Relaxed structures from a DFT study of cyclo[CH(CH3)CH2CH2CH2CH2] adsorbed on Ru(0001)

They can include metastable forms and reference structures, such as a clean host or a free molecule. Learned potentials proposed many of the starting structures, and made any amorphous part.

A slab (C6H12Ru64), relaxed in rev-vdW-DF2 with the first 32 atoms held:
82
Lattice="10.8425 0 0 -5.4212 9.3898 0 0 0 25" pbc="T T F"
Ru 0 1.565 6
Ru 2.711 1.565 6
Ru 5.421 1.565 6
Ru 8.132 1.565 6
Ru -1.355 3.912 6
Ru 1.355 3.912 6
Ru 4.066 3.912 6
Ru 6.777 3.912 6
Ru -2.711 6.26 6
Ru 0 6.26 6
Ru 2.711 6.26 6
Ru 5.421 6.26 6
Ru -4.066 8.607 6
Ru -1.355 8.607 6
Ru 1.355 8.607 6
Ru 4.066 8.607 6
Ru 1.355 0.783 8.138
Ru 4.066 0.783 8.138
Ru 6.777 0.783 8.138
Ru 9.487 0.783 8.138
Ru 0 3.13 8.138
Ru 2.711 3.13 8.138
Ru 5.421 3.13 8.138
Ru 8.132 3.13 8.138
Ru -1.355 5.477 8.138
Ru 1.355 5.477 8.138
Ru 4.066 5.477 8.138
Ru 6.777 5.477 8.138
Ru -2.711 7.825 8.138
Ru 0 7.825 8.138
Ru 2.711 7.825 8.138
Ru 5.421 7.825 8.138
Ru 0.009 1.562 10.271
Ru 2.718 1.561 10.265
Ru 5.427 1.562 10.271
Ru 8.139 1.563 10.267
Ru -1.349 3.91 10.269
Ru 1.362 3.91 10.268
Ru 4.073 3.909 10.267
Ru 6.784 3.909 10.27
Ru -2.703 6.254 10.274
Ru 0.005 6.256 10.27
Ru 2.717 6.255 10.271
Ru 5.429 6.257 10.27
Ru -4.063 8.605 10.269
Ru -1.345 8.604 10.269
Ru 1.359 8.602 10.269
Ru 4.076 8.602 10.27
Ru 1.35 0.793 12.329
Ru 4.078 0.794 12.329
Ru 6.777 0.781 12.333
Ru 9.492 0.782 12.333
Ru 0.005 3.126 12.331
Ru 2.713 3.128 12.334
Ru 5.42 3.126 12.331
Ru 8.135 3.115 12.328
Ru -1.342 5.469 12.34
Ru 1.363 5.476 12.333
Ru 4.064 5.476 12.333
Ru 6.769 5.467 12.34
Ru -2.707 7.839 12.343
Ru 0.016 7.827 12.331
Ru 2.713 7.822 12.333
Ru 5.41 7.827 12.33
H -2.722 7.99 14.368
H -1.572 5.385 14.621
H 6.965 5.382 14.593
H -0.606 7.42 15.431
H 5.977 7.416 15.378
C -2.737 7.973 15.511
H 1.792 0.564 15.584
H 3.571 0.566 15.611
C -1.964 5.683 15.63
C 7.333 5.682 15.611
C -3.943 7.124 15.91
C -1.54 7.126 15.94
C 2.676 0.029 15.966
H -1.536 4.945 16.324
H 6.888 4.943 16.293
H -4.131 7.261 16.99
H -1.38 7.263 17.025
H 2.659 0.08 17.067

A slab (C6H12Ru64), relaxed in rev-vdW-DF2 with the first 32 atoms held:
82
Lattice="10.8425 0 0 -5.4212 9.3898 0 0 0 25" pbc="T T F"
Ru 0 1.565 6
Ru 2.711 1.565 6
Ru 5.421 1.565 6
Ru 8.132 1.565 6
Ru -1.355 3.912 6
Ru 1.355 3.912 6
Ru 4.066 3.912 6
Ru 6.777 3.912 6
Ru -2.711 6.26 6
Ru 0 6.26 6
Ru 2.711 6.26 6
Ru 5.421 6.26 6
Ru -4.066 8.607 6
Ru -1.355 8.607 6
Ru 1.355 8.607 6
Ru 4.066 8.607 6
Ru 1.355 0.783 8.138
Ru 4.066 0.783 8.138
Ru 6.777 0.783 8.138
Ru 9.487 0.783 8.138
Ru 0 3.13 8.138
Ru 2.711 3.13 8.138
Ru 5.421 3.13 8.138
Ru 8.132 3.13 8.138
Ru -1.355 5.477 8.138
Ru 1.355 5.477 8.138
Ru 4.066 5.477 8.138
Ru 6.777 5.477 8.138
Ru -2.711 7.825 8.138
Ru 0 7.825 8.138
Ru 2.711 7.825 8.138
Ru 5.421 7.825 8.138
Ru 0.009 1.562 10.271
Ru 2.718 1.56 10.265
Ru 5.427 1.562 10.271
Ru 8.139 1.563 10.267
Ru -1.349 3.909 10.269
Ru 1.362 3.909 10.268
Ru 4.073 3.909 10.267
Ru 6.784 3.908 10.27
Ru -2.703 6.254 10.274
Ru 0.005 6.256 10.27
Ru 2.717 6.255 10.27
Ru 5.43 6.256 10.27
Ru -4.063 8.605 10.269
Ru -1.345 8.604 10.269
Ru 1.359 8.602 10.269
Ru 4.076 8.602 10.27
Ru 1.35 0.793 12.329
Ru 4.078 0.793 12.329
Ru 6.777 0.781 12.333
Ru 9.492 0.782 12.333
Ru 0.006 3.126 12.331
Ru 2.713 3.128 12.334
Ru 5.42 3.125 12.331
Ru 8.135 3.115 12.327
Ru -1.342 5.468 12.34
Ru 1.363 5.476 12.333
Ru 4.064 5.476 12.333
Ru 6.769 5.467 12.34
Ru -2.708 7.838 12.343
Ru 0.016 7.827 12.331
Ru 2.713 7.822 12.333
Ru 5.41 7.826 12.33
H -2.725 7.979 14.37
H -1.561 5.385 14.606
H 6.976 5.359 14.592
H -0.603 7.419 15.428
H 5.98 7.388 15.379
C -2.738 7.959 15.513
H 1.779 0.543 15.594
H 3.558 0.556 15.618
C -1.95 5.673 15.619
C 7.347 5.661 15.608
C -3.938 7.101 15.91
C -1.535 7.117 15.936
C 2.667 0.012 15.972
H -1.513 4.933 16.305
H 6.911 4.919 16.292
H -4.126 7.233 16.991
H -1.376 7.248 17.022
H 2.652 0.059 17.074

A slab (C6H12Ru64), relaxed in rev-vdW-DF2 with the first 32 atoms held:
82
Lattice="10.8425 0 0 -5.4212 9.3898 0 0 0 25" pbc="T T F"
Ru 0 1.565 6
Ru 2.711 1.565 6
Ru 5.421 1.565 6
Ru 8.132 1.565 6
Ru -1.355 3.912 6
Ru 1.355 3.912 6
Ru 4.066 3.912 6
Ru 6.777 3.912 6
Ru -2.711 6.26 6
Ru 0 6.26 6
Ru 2.711 6.26 6
Ru 5.421 6.26 6
Ru -4.066 8.607 6
Ru -1.355 8.607 6
Ru 1.355 8.607 6
Ru 4.066 8.607 6
Ru 1.355 0.783 8.138
Ru 4.066 0.783 8.138
Ru 6.777 0.783 8.138
Ru 9.487 0.783 8.138
Ru 0 3.13 8.138
Ru 2.711 3.13 8.138
Ru 5.421 3.13 8.138
Ru 8.132 3.13 8.138
Ru -1.355 5.477 8.138
Ru 1.355 5.477 8.138
Ru 4.066 5.477 8.138
Ru 6.777 5.477 8.138
Ru -2.711 7.825 8.138
Ru 0 7.825 8.138
Ru 2.711 7.825 8.138
Ru 5.421 7.825 8.138
Ru 0.007 1.561 10.27
Ru 2.718 1.56 10.27
Ru 5.426 1.559 10.27
Ru 8.141 1.56 10.268
Ru -1.347 3.91 10.271
Ru 1.364 3.908 10.267
Ru 4.072 3.909 10.271
Ru 6.783 3.911 10.269
Ru -2.704 6.253 10.269
Ru 0.007 6.256 10.266
Ru 2.719 6.255 10.267
Ru 5.43 6.257 10.27
Ru -4.061 8.604 10.274
Ru -1.346 8.605 10.269
Ru 1.361 8.602 10.271
Ru 4.074 8.604 10.27
Ru 1.357 0.794 12.34
Ru 4.08 0.791 12.331
Ru 6.779 0.779 12.333
Ru 9.479 0.786 12.327
Ru 0.002 3.134 12.331
Ru 2.717 3.134 12.333
Ru 5.423 3.129 12.333
Ru 8.137 3.13 12.333
Ru -1.347 5.462 12.329
Ru 1.358 5.475 12.334
Ru 4.068 5.473 12.334
Ru 6.775 5.462 12.331
Ru -2.697 7.815 12.342
Ru 0.018 7.825 12.329
Ru 2.71 7.822 12.331
Ru 5.413 7.817 12.34
H -2.589 7.717 14.368
H 1.202 0.71 14.568
H 5.47 8.105 14.654
H 3.48 0.501 15.271
H 6.705 6.251 15.538
H -0.404 7.528 15.531
C -2.561 7.79 15.509
C 1.303 0.254 15.591
H -1.323 6.009 15.647
C 5.927 8.321 15.655
C -2.65 9.276 15.853
C -1.309 7.065 15.958
C -3.895 7.225 15.996
H 0.922 1.028 16.272
H 5.078 8.358 16.352
H 3.023 0.019 16.92
H -3.835 7.072 17.088
H -1.224 7.099 17.057

A slab (C6H12Ru64), relaxed in rev-vdW-DF2 with the first 32 atoms held:
82
Lattice="10.8425 0 0 -5.4212 9.3898 0 0 0 25" pbc="T T F"
Ru 0 1.565 6
Ru 2.711 1.565 6
Ru 5.421 1.565 6
Ru 8.132 1.565 6
Ru -1.355 3.912 6
Ru 1.355 3.912 6
Ru 4.066 3.912 6
Ru 6.777 3.912 6
Ru -2.711 6.26 6
Ru 0 6.26 6
Ru 2.711 6.26 6
Ru 5.421 6.26 6
Ru -4.066 8.607 6
Ru -1.355 8.607 6
Ru 1.355 8.607 6
Ru 4.066 8.607 6
Ru 1.355 0.783 8.138
Ru 4.066 0.783 8.138
Ru 6.777 0.783 8.138
Ru 9.487 0.783 8.138
Ru 0 3.13 8.138
Ru 2.711 3.13 8.138
Ru 5.421 3.13 8.138
Ru 8.132 3.13 8.138
Ru -1.355 5.477 8.138
Ru 1.355 5.477 8.138
Ru 4.066 5.477 8.138
Ru 6.777 5.477 8.138
Ru -2.711 7.825 8.138
Ru 0 7.825 8.138
Ru 2.711 7.825 8.138
Ru 5.421 7.825 8.138
Ru 0.006 1.561 10.267
Ru 2.717 1.562 10.267
Ru 5.428 1.562 10.271
Ru 8.138 1.563 10.269
Ru -1.351 3.908 10.267
Ru 1.363 3.908 10.268
Ru 4.072 3.91 10.271
Ru 6.784 3.909 10.274
Ru -2.703 6.257 10.27
Ru 0.006 6.254 10.268
Ru 2.719 6.256 10.271
Ru 5.427 6.255 10.272
Ru -4.061 8.602 10.269
Ru -1.351 8.604 10.271
Ru 1.364 8.603 10.27
Ru 4.073 8.603 10.271
Ru 1.359 0.783 12.333
Ru 4.062 0.775 12.331
Ru 6.784 0.776 12.331
Ru 9.487 0.785 12.332
Ru 0.001 3.128 12.333
Ru 2.699 3.123 12.329
Ru 5.418 3.116 12.34
Ru 8.141 3.122 12.332
Ru -1.343 5.475 12.328
Ru 1.355 5.475 12.331
Ru 4.052 5.473 12.34
Ru 6.793 5.481 12.343
Ru -2.698 7.835 12.328
Ru 0.002 7.822 12.332
Ru 2.705 7.828 12.33
Ru 5.421 7.836 12.339
H 6.958 5.679 14.528
H 5.239 3.145 14.568
H 4.261 5.241 14.674
H 5.224 7.522 14.747
H 7.538 3.371 15.159
C 5.376 3.591 15.59
C 6.939 5.44 15.632
C 4.606 4.923 15.693
C 6.862 3.929 15.831
C 5.284 7.405 15.852
H -3.001 5.917 16.044
C 5.619 5.963 16.202
H 6.05 8.108 16.213
H 4.998 2.818 16.274
H 3.693 4.863 16.305
H 4.307 7.713 16.255
H 7.155 3.676 16.863
H 5.681 5.873 17.306

A slab (C6H12Ru64), relaxed in rev-vdW-DF2 with the first 32 atoms held:
82
Lattice="10.8425 0 0 -5.4212 9.3898 0 0 0 25" pbc="T T F"
Ru 0 1.565 6
Ru 2.711 1.565 6
Ru 5.421 1.565 6
Ru 8.132 1.565 6
Ru -1.355 3.912 6
Ru 1.355 3.912 6
Ru 4.066 3.912 6
Ru 6.777 3.912 6
Ru -2.711 6.26 6
Ru 0 6.26 6
Ru 2.711 6.26 6
Ru 5.421 6.26 6
Ru -4.066 8.607 6
Ru -1.355 8.607 6
Ru 1.355 8.607 6
Ru 4.066 8.607 6
Ru 1.355 0.783 8.138
Ru 4.066 0.783 8.138
Ru 6.777 0.783 8.138
Ru 9.487 0.783 8.138
Ru 0 3.13 8.138
Ru 2.711 3.13 8.138
Ru 5.421 3.13 8.138
Ru 8.132 3.13 8.138
Ru -1.355 5.477 8.138
Ru 1.355 5.477 8.138
Ru 4.066 5.477 8.138
Ru 6.777 5.477 8.138
Ru -2.711 7.825 8.138
Ru 0 7.825 8.138
Ru 2.711 7.825 8.138
Ru 5.421 7.825 8.138
Ru 0.003 1.56 10.267
Ru 2.719 1.56 10.268
Ru 5.425 1.562 10.268
Ru 8.142 1.561 10.27
Ru -1.348 3.909 10.272
Ru 1.361 3.907 10.268
Ru 4.075 3.908 10.273
Ru 6.782 3.908 10.273
Ru -2.705 6.254 10.266
Ru 0.006 6.257 10.27
Ru 2.717 6.257 10.268
Ru 5.43 6.254 10.27
Ru -4.059 8.602 10.269
Ru -1.348 8.604 10.267
Ru 1.363 8.602 10.272
Ru 4.072 8.605 10.268
Ru 1.356 0.782 12.333
Ru 4.053 0.773 12.328
Ru 6.775 0.772 12.34
Ru 9.502 0.77 12.329
Ru 0.013 3.126 12.329
Ru 2.709 3.126 12.331
Ru 5.406 3.134 12.337
Ru 8.149 3.139 12.344
Ru -1.349 5.487 12.33
Ru 1.358 5.475 12.333
Ru 4.069 5.481 12.333
Ru 6.776 5.481 12.333
Ru -2.707 7.821 12.334
Ru -0.002 7.816 12.332
Ru 2.719 7.817 12.332
Ru 5.423 7.823 12.334
H 6.704 0.998 14.379
H 8.386 3.127 14.512
H 5.32 2.781 14.7
H 8.814 0.884 15.45
C 6.634 1.212 15.498
H 6.681 4.579 15.493
C 8.226 3.012 15.623
C 5.848 2.533 15.654
H -0.426 9.189 15.704
C 8.067 1.529 15.944
H 1.185 8.475 15.948
C 6.878 3.624 16.008
H -1.743 3.496 16.084
C 0.575 9.375 16.123
H 5.048 2.443 16.406
H 8.159 1.369 17.034
H 6.865 3.828 17.091
H 5.891 0.124 17.212
